Relaxed structures: Fm-3m ThN(111) on Fm-3m TiC(100)

5 cells of ThN(111) on 6 of TiC(100), with [1-21] along [011]; the film is strained by +0.6% and −3.2% in the plane and +1.4% along its normal. The learned potential PET-MAD placed the film on the substrate, for up to three pairs of terminations. DFT then relaxed up to 6 Å on each side of the interface, with the rest of the substrate held and the rest of the film rigid, and the same atoms of each slab alone.

The interface (36 C, 20 N, 20 Th and 36 Ti atoms), relaxed in r2SCAN+rVV10:
112
Lattice="-6.1178 0 0 -3.0589 -9.1767 0 0 0 38.4" pbc="T T F"
C -6.119 -6.118 7.567
C -3.06 -6.118 7.567
C -6.119 -3.059 7.567
C -3.06 -3.059 7.567
C -3.06 0 7.567
C -0.001 0 7.567
Ti -7.649 -7.647 7.667
Ti -4.59 -7.647 7.667
Ti -4.59 -4.588 7.667
Ti -1.531 -4.588 7.667
Ti -4.59 -1.529 7.667
Ti -1.531 -1.529 7.667
C -7.649 -7.648 9.74
C -4.59 -7.648 9.74
C -4.59 -4.589 9.74
C -1.531 -4.589 9.74
C -4.59 -1.53 9.74
C -1.531 -1.53 9.74
Ti -6.119 -9.175 9.757
Ti -3.06 -9.175 9.757
Ti -6.119 -6.116 9.757
Ti -3.06 -6.116 9.757
Ti -6.119 -3.057 9.757
Ti -3.06 -3.057 9.757
Ti -7.648 -7.645 11.901
Ti -4.589 -7.645 11.901
C -6.118 -6.119 11.893
C -3.059 -6.119 11.893
Ti -4.589 -4.586 11.901
Ti -1.531 -4.586 11.901
C -6.118 -3.06 11.893
C -3.059 -3.06 11.893
Ti -4.589 -1.527 11.901
Ti -1.53 -1.527 11.901
C -3.059 -0.001 11.893
C 0 -0.001 11.893
Ti -9.165 -9.175 14.045
Ti -6.116 -6.119 14.044
Ti -3.056 -6.116 14.044
Ti -6.108 -3.061 14.044
Ti -3.064 -3.058 14.04
Ti -3.063 0.001 14.04
C -7.643 -7.652 14.063
C -4.585 -7.643 14.075
C -7.643 -4.593 14.074
C -4.585 -4.582 14.064
C -4.585 -1.528 14.063
C -1.528 -1.529 14.078
Ti -4.58 -7.656 16.172
Ti -7.642 -7.642 16.187
C -6.113 -6.119 16.227
C -3.056 -6.119 16.226
Ti -7.64 -4.58 16.174
Ti -4.583 -4.595 16.184
C -6.122 -3.058 16.24
C -3.042 -3.055 16.242
Ti -4.582 -1.53 16.189
Ti -1.52 -1.529 16.156
C -3.04 -0.003 16.246
C -0.004 -0.003 16.241
Ti -9.142 -9.166 18.292
Ti -6.113 -6.131 18.263
Ti -3.052 -6.105 18.262
Ti -6.085 -3.076 18.29
Ti -3.07 -3.059 18.276
Ti -3.072 -0.001 18.281
C -7.636 -7.649 18.429
C -4.574 -4.586 18.435
C -4.582 -1.532 18.421
C -4.569 -7.621 18.595
C -7.629 -4.615 18.567
C -1.513 -1.533 18.761
Th -4.657 -1.56 20.932
Th -4.621 -8.839 21.037
Th -7.733 -7.151 20.957
Th -4.665 -5.143 20.964
Th -1.567 -3.466 21.033
N -8.693 -8.932 22.538
N -5.664 -7.038 22.492
N -2.603 -5.262 22.504
N -5.638 -3.368 22.536
N -2.577 -1.558 22.46
Th -6.651 -8.906 23.98
Th -3.597 -7.061 23.987
Th -6.655 -5.242 23.987
Th -3.592 -3.392 23.979
Th -0.534 -1.565 23.99
N -4.613 -8.9 25.544
N -7.669 -7.073 25.537
N -4.607 -5.229 25.536
N -1.551 -3.403 25.544
N -4.606 -1.563 25.538
Th -8.678 -8.904 27.023
Th -5.619 -7.069 27.023
Th -2.56 -5.234 27.023
Th -5.619 -3.398 27.023
Th -2.56 -1.563 27.023
N -6.609 -8.901 28.3
N -3.55 -7.065 28.3
N -6.609 -5.23 28.3
N -3.55 -3.395 28.3
N -6.609 -1.559 28.3
Th -4.634 -8.908 30.179
Th -7.693 -7.072 30.179
Th -4.634 -5.237 30.179
Th -1.575 -3.401 30.179
Th -4.634 -1.566 30.179
N -8.675 -8.906 30.983
N -5.616 -7.071 30.983
N -2.557 -5.235 30.983
N -5.616 -3.4 30.983
N -2.557 -1.565 30.983

The strained slab of Fm-3m ThN(111) alone (20 N and 20 Th atoms), relaxed in r2SCAN+rVV10:
40
Lattice="-6.1178 0 0 -3.0589 -9.1767 0 0 0 23.04" pbc="T T F"
Th -4.542 -8.912 6.533
Th -7.601 -7.077 6.532
Th -4.542 -5.241 6.532
Th -1.483 -3.406 6.532
Th -4.542 -1.571 6.532
N -8.653 -8.907 7.949
N -5.595 -7.072 7.949
N -2.536 -5.237 7.949
N -5.595 -3.401 7.949
N -2.536 -1.566 7.949
Th -6.602 -8.908 9.457
Th -3.543 -7.073 9.457
Th -6.602 -5.238 9.457
Th -3.543 -3.402 9.457
Th -6.602 -1.567 9.457
N -4.555 -8.909 10.998
N -7.614 -7.074 10.998
N -4.555 -5.239 10.998
N -1.496 -3.403 10.998
N -4.555 -1.568 10.998
Th -8.621 -8.909 12.488
Th -5.562 -7.074 12.488
Th -2.503 -5.239 12.488
Th -5.562 -3.403 12.488
Th -2.503 -1.568 12.488
N -6.552 -8.906 13.764
N -3.493 -7.071 13.764
N -6.552 -5.235 13.764
N -3.493 -3.4 13.764
N -6.552 -1.565 13.764
Th -4.577 -8.913 15.643
Th -7.636 -7.077 15.643
Th -4.577 -5.242 15.643
Th -1.518 -3.407 15.643
Th -4.577 -1.571 15.643
N -8.618 -8.911 16.448
N -5.559 -7.076 16.448
N -2.5 -5.241 16.448
N -5.559 -3.405 16.448
N -2.5 -1.57 16.448

The interface (36 C, 20 N, 20 Th and 36 Ti atoms), relaxed in r2SCAN+rVV10:
112
Lattice="-6.1178 0 0 -3.0589 -9.1767 0 0 0 35.84" pbc="T T F"
C -6.119 -6.118 6.658
C -3.06 -6.118 6.658
C -6.119 -3.059 6.658
C -3.06 -3.059 6.658
C -3.06 0 6.658
C -0.001 0 6.658
Ti -7.649 -7.647 6.759
Ti -4.59 -7.647 6.759
Ti -4.59 -4.588 6.759
Ti -1.531 -4.588 6.759
Ti -4.59 -1.529 6.759
Ti -1.531 -1.529 6.759
Ti -6.119 -9.175 8.848
Ti -3.06 -9.175 8.848
C -7.649 -7.648 8.832
C -4.59 -7.648 8.832
Ti -6.119 -6.116 8.848
Ti -3.06 -6.116 8.848
C -4.59 -4.589 8.832
C -1.531 -4.589 8.832
Ti -6.119 -3.057 8.848
Ti -3.06 -3.057 8.848
C -4.59 -1.53 8.832
C -1.531 -1.53 8.832
Ti -7.648 -7.645 10.992
Ti -4.589 -7.645 10.992
C -6.118 -6.119 10.985
C -3.059 -6.119 10.985
Ti -4.589 -4.586 10.992
Ti -1.531 -4.586 10.992
C -6.118 -3.06 10.985
C -3.059 -3.06 10.985
Ti -4.589 -1.527 10.992
Ti -1.53 -1.527 10.992
C -3.059 -0.001 10.985
C 0 -0.001 10.985
C -7.648 -7.644 13.147
C -4.59 -7.648 13.148
Ti -6.126 -6.112 13.144
Ti -3.061 -6.109 13.13
Ti -3.061 -0.008 13.13
Ti -0.007 -0.005 13.144
C -7.644 -4.581 13.158
C -4.585 -4.583 13.174
Ti -6.122 -3.059 13.151
Ti -3.055 -3.059 13.16
C -4.585 -1.533 13.174
C -1.526 -1.534 13.158
Ti -7.661 -7.664 15.252
Ti -4.603 -7.627 15.251
C -6.116 -6.109 15.315
C -3.068 -6.115 15.29
Ti -7.624 -4.588 15.311
Ti -4.583 -4.577 15.291
C -3.073 -3.059 15.347
Ti -4.584 -1.539 15.292
Ti -1.506 -1.526 15.309
C -6.117 -0.01 15.315
C -3.067 -0.002 15.289
C -6.096 -3.058 15.365
Ti -6.112 -9.159 17.306
Ti -3.053 -6.137 17.307
Ti -3.034 -3.062 17.445
Ti -3.139 -9.08 17.46
C -7.686 -7.67 17.468
C -4.625 -7.623 17.47
Ti -6.197 -6.212 17.461
C -7.625 -4.611 17.475
Ti -6.225 -3.058 17.543
C -1.51 -1.507 17.477
C -4.58 -4.625 17.76
C -4.579 -1.492 17.757
N -3.715 -4.742 18.859
N -3.722 -1.37 18.86
N -3.327 -8.796 19.614
N -6.387 -6.5 19.615
N -6.414 -3.058 19.613
Th -7.657 -4.843 20.19
Th -1.541 -1.273 20.188
Th -7.404 -8.512 20.289
Th -4.345 -6.78 20.288
Th -4.452 -3.058 20.544
N -5.442 -8.549 21.916
N -2.383 -6.75 21.917
N -5.425 -4.852 22.01
N -2.414 -3.06 22.043
N -5.425 -1.267 22.016
Th -3.382 -8.574 23.432
Th -6.441 -6.718 23.432
Th -3.389 -4.916 23.475
Th -6.465 -3.06 23.469
Th -3.388 -1.202 23.476
N -7.451 -8.564 24.932
N -4.392 -6.729 24.932
N -7.451 -4.894 24.932
N -4.392 -3.058 24.932
N -1.333 -1.223 24.932
Th -5.398 -8.564 26.433
Th -2.339 -6.729 26.433
Th -5.398 -4.894 26.433
Th -2.339 -3.058 26.433
Th -5.398 -1.223 26.433
N -3.341 -8.563 27.926
N -6.4 -6.728 27.926
N -3.341 -4.893 27.926
N -6.4 -3.057 27.926
N -3.341 -1.222 27.926
Th -7.436 -8.565 29.32
Th -4.377 -6.73 29.32
Th -7.436 -4.895 29.32
Th -4.377 -3.059 29.32
Th -1.319 -1.224 29.32

The strained slab of Fm-3m ThN(111) alone (20 N and 20 Th atoms), relaxed in r2SCAN+rVV10:
40
Lattice="-6.1178 0 0 -3.0589 -9.1767 0 0 0 23.04" pbc="T T F"
N -3.319 -8.572 6.558
N -6.378 -6.736 6.558
N -3.319 -4.901 6.559
N -6.378 -3.065 6.558
N -3.319 -1.23 6.559
Th -7.35 -8.571 7.309
Th -4.292 -6.736 7.309
Th -7.35 -4.901 7.309
Th -4.292 -3.065 7.309
Th -1.232 -1.23 7.309
N -5.399 -8.573 9.234
N -2.34 -6.738 9.234
N -5.399 -4.902 9.234
N -2.34 -3.067 9.234
N -5.399 -1.232 9.234
Th -3.327 -8.572 10.548
Th -6.386 -6.737 10.548
Th -3.327 -4.901 10.548
Th -6.386 -3.066 10.548
Th -3.327 -1.231 10.548
N -7.395 -8.572 12.059
N -4.336 -6.737 12.059
N -7.395 -4.902 12.059
N -4.336 -3.066 12.059
N -1.277 -1.231 12.059
Th -5.341 -8.572 13.559
Th -2.282 -6.737 13.559
Th -5.341 -4.901 13.559
Th -2.282 -3.066 13.559
Th -5.341 -1.231 13.559
N -3.284 -8.571 15.053
N -6.343 -6.736 15.053
N -3.284 -4.9 15.053
N -6.343 -3.065 15.053
N -3.284 -1.23 15.053
Th -7.38 -8.573 16.447
Th -4.321 -6.738 16.447
Th -7.38 -4.902 16.447
Th -4.321 -3.067 16.447
Th -1.262 -1.232 16.447
